Relaxed structures from a DFT study of interstitial H at the 1/2⟨111⟩ screw dislocation in Nb (Im-3m)

They can include metastable forms and reference structures, such as a clean host or a free molecule. Learned potentials proposed many of the starting structures, and made any amorphous part.

The defect in the perfect supercell (HNb216), relaxed in PBEsol with the first 18 atoms held:
217
Lattice="21.3781 0 -0.9448 12.0252 20.8283 0 0 0 8.5031" pbc="T T T"
Nb 12.025 6.943 0
Nb 24.05 9.257 0
Nb 10.689 4.629 0.945
Nb 22.714 11.571 0.945
Nb 9.353 6.943 1.89
Nb 5.345 9.257 1.89
Nb 12.025 6.943 2.834
Nb 24.05 9.257 2.834
Nb 10.689 4.629 3.779
Nb 22.714 11.571 3.779
Nb 9.353 6.943 4.724
Nb 5.345 9.257 4.724
Nb 12.025 6.943 5.669
Nb 24.05 9.257 5.669
Nb 10.689 4.629 6.614
Nb 22.714 11.571 6.614
Nb 9.353 6.943 7.558
Nb 5.345 9.257 7.558
Nb 21.39 0.075 -0.931
Nb 8.017 0.002 0
Nb 16.029 0 0.002
Nb 4.012 2.318 0.003
Nb 12.024 2.315 0.001
Nb 20.04 2.34 0.004
Nb 8.017 4.63 0
Nb 16.031 4.628 -0.001
Nb 4.01 6.945 0
Nb 20.041 6.947 -0.002
Nb 8.017 9.256 0
Nb 16.033 9.255 0.001
Nb 12.026 11.569 0
Nb 20.043 11.57 0
Nb 16.037 13.881 0.004
Nb 24.049 13.883 0
Nb 12.028 16.184 0.005
Nb 20.045 16.198 0
Nb 28.05 16.195 -0.001
Nb 16.056 18.509 0.002
Nb 24.048 18.515 0.001
Nb 32.029 18.486 0.061
Nb 2.676 0.01 0.948
Nb 10.687 0.002 0.946
Nb 18.698 0.002 0.949
Nb 6.681 2.317 0.944
Nb 14.695 2.315 0.944
Nb 2.676 4.638 0.949
Nb 18.705 4.631 0.943
Nb 6.682 6.944 0.945
Nb 14.697 6.942 0.945
Nb 22.716 6.949 0.946
Nb 10.689 9.256 0.945
Nb 18.705 9.257 0.944
Nb 6.681 11.569 0.944
Nb 14.698 11.568 0.946
Nb 10.693 13.878 0.942
Nb 18.709 13.881 0.946
Nb 26.719 13.881 0.943
Nb 14.703 16.195 0.949
Nb 22.714 16.2 0.946
Nb 18.707 18.514 0.943
Nb 26.715 18.513 0.946
Nb 22.717 2.333 0.951
Nb 30.716 16.18 0.953
Nb 5.34 0.004 1.889
Nb 13.358 0.002 1.892
Nb 21.381 0.012 1.894
Nb 9.352 2.316 1.89
Nb 17.368 2.311 1.889
Nb 5.348 4.631 1.892
Nb 13.36 4.63 1.889
Nb 21.38 4.639 1.891
Nb 17.368 6.944 1.889
Nb 13.362 9.256 1.89
Nb 21.378 9.259 1.89
Nb 9.354 11.568 1.889
Nb 17.37 11.57 1.891
Nb 25.386 11.569 1.888
Nb 13.364 13.879 1.893
Nb 21.379 13.884 1.89
Nb 17.374 16.195 1.89
Nb 25.381 16.198 1.891
Nb 13.373 18.512 1.906
Nb 21.378 18.516 1.89
Nb 29.378 18.508 1.894
Nb 8.016 0.002 2.833
Nb 16.028 0.004 2.837
Nb 4.011 2.319 2.836
Nb 12.023 2.315 2.835
Nb 20.041 2.322 2.834
Nb 8.017 4.63 2.835
Nb 16.031 4.63 2.832
Nb 4.011 6.945 2.836
Nb 20.041 6.946 2.834
Nb 8.017 9.255 2.834
Nb 16.033 9.256 2.835
Nb 12.027 11.568 2.836
Nb 20.042 11.572 2.835
Nb 8.014 13.881 2.832
Nb 16.035 13.883 2.836
Nb 24.048 13.884 2.834
Nb 12.025 16.193 2.836
Nb 20.044 16.199 2.833
Nb 28.047 16.193 2.835
Nb 16.036 18.512 2.836
Nb 24.047 18.515 2.837
Nb 32.051 18.504 2.834
Nb 2.674 0.002 3.78
Nb 10.688 0.001 3.78
Nb 18.699 0.004 3.778
Nb 6.68 2.315 3.779
Nb 14.694 2.317 3.779
Nb 22.714 2.319 3.78
Nb 2.674 4.632 3.782
Nb 18.704 4.631 3.778
Nb 6.682 6.944 3.78
Nb 14.697 6.942 3.779
Nb 22.715 6.946 3.78
Nb 10.689 9.255 3.78
Nb 18.705 9.258 3.778
Nb 6.68 11.567 3.778
Nb 14.697 11.57 3.782
Nb 10.69 13.878 3.778
Nb 18.708 13.883 3.78
Nb 26.718 13.88 3.778
Nb 14.704 16.197 3.782
Nb 22.713 16.201 3.779
Nb 30.718 16.187 3.776
Nb 18.709 18.515 3.777
Nb 26.718 18.514 3.783
Nb 5.348 0.001 4.723
Nb 13.359 0.003 4.727
Nb 21.381 0.013 4.708
Nb 9.352 2.315 4.724
Nb 17.364 2.319 4.723
Nb 5.346 4.63 4.726
Nb 13.36 4.629 4.724
Nb 21.375 4.636 4.723
Nb 17.368 6.943 4.723
Nb 13.361 9.255 4.725
Nb 21.378 9.259 4.724
Nb 9.353 11.567 4.723
Nb 17.369 11.569 4.725
Nb 25.386 11.57 4.723
Nb 13.358 13.886 4.726
Nb 21.379 13.884 4.724
Nb 17.379 16.197 4.724
Nb 25.383 16.198 4.726
Nb 13.372 18.51 4.722
Nb 21.38 18.516 4.724
Nb 29.371 18.51 4.717
Nb 32.026 18.495 5.61
Nb 8.019 0.002 5.668
Nb 16.03 0.006 5.672
Nb 4.01 2.312 5.671
Nb 12.024 2.315 5.669
Nb 20.039 2.322 5.667
Nb 8.017 4.629 5.669
Nb 16.03 4.63 5.668
Nb 4.01 6.944 5.67
Nb 20.04 6.948 5.668
Nb 8.017 9.257 5.669
Nb 16.032 9.257 5.668
Nb 12.025 11.569 5.67
Nb 20.042 11.571 5.669
Nb 8.012 13.879 5.667
Nb 16.035 13.884 5.671
Nb 24.049 13.884 5.668
Nb 12.023 16.192 5.666
Nb 20.048 16.198 5.668
Nb 28.051 16.194 5.671
Nb 16.049 18.511 5.664
Nb 24.049 18.516 5.67
Nb 2.681 -0.001 6.612
Nb 10.689 0.002 6.614
Nb 18.693 0.011 6.61
Nb 6.682 2.315 6.615
Nb 14.696 2.315 6.614
Nb 22.721 2.338 6.614
Nb 2.672 4.63 6.617
Nb 18.703 4.634 6.609
Nb 6.682 6.943 6.614
Nb 14.696 6.943 6.613
Nb 22.713 6.947 6.614
Nb 10.689 9.256 6.614
Nb 18.704 9.258 6.613
Nb 6.68 11.57 6.613
Nb 14.697 11.569 6.616
Nb 10.688 13.882 6.613
Nb 18.709 13.883 6.615
Nb 26.719 13.883 6.613
Nb 14.718 16.187 6.611
Nb 22.714 16.2 6.613
Nb 30.724 16.193 6.609
Nb 18.714 18.513 6.61
Nb 26.721 18.514 6.619
Nb 13.431 18.489 7.545
Nb 5.348 0.002 7.558
Nb 13.359 0.002 7.561
Nb 9.353 2.315 7.559
Nb 17.365 2.314 7.556
Nb 5.347 4.629 7.56
Nb 13.36 4.629 7.559
Nb 21.377 4.642 7.558
Nb 17.368 6.943 7.558
Nb 13.361 9.257 7.559
Nb 21.377 9.259 7.557
Nb 9.354 11.568 7.557
Nb 17.37 11.57 7.559
Nb 25.386 11.569 7.558
Nb 13.361 13.882 7.562
Nb 21.379 13.884 7.559
Nb 17.381 16.193 7.56
Nb 25.383 16.198 7.559
Nb 21.379 18.515 7.558
Nb 29.386 18.512 7.564
H 11.692 19.095 8.033
Nb 8.016 13.883 8.497
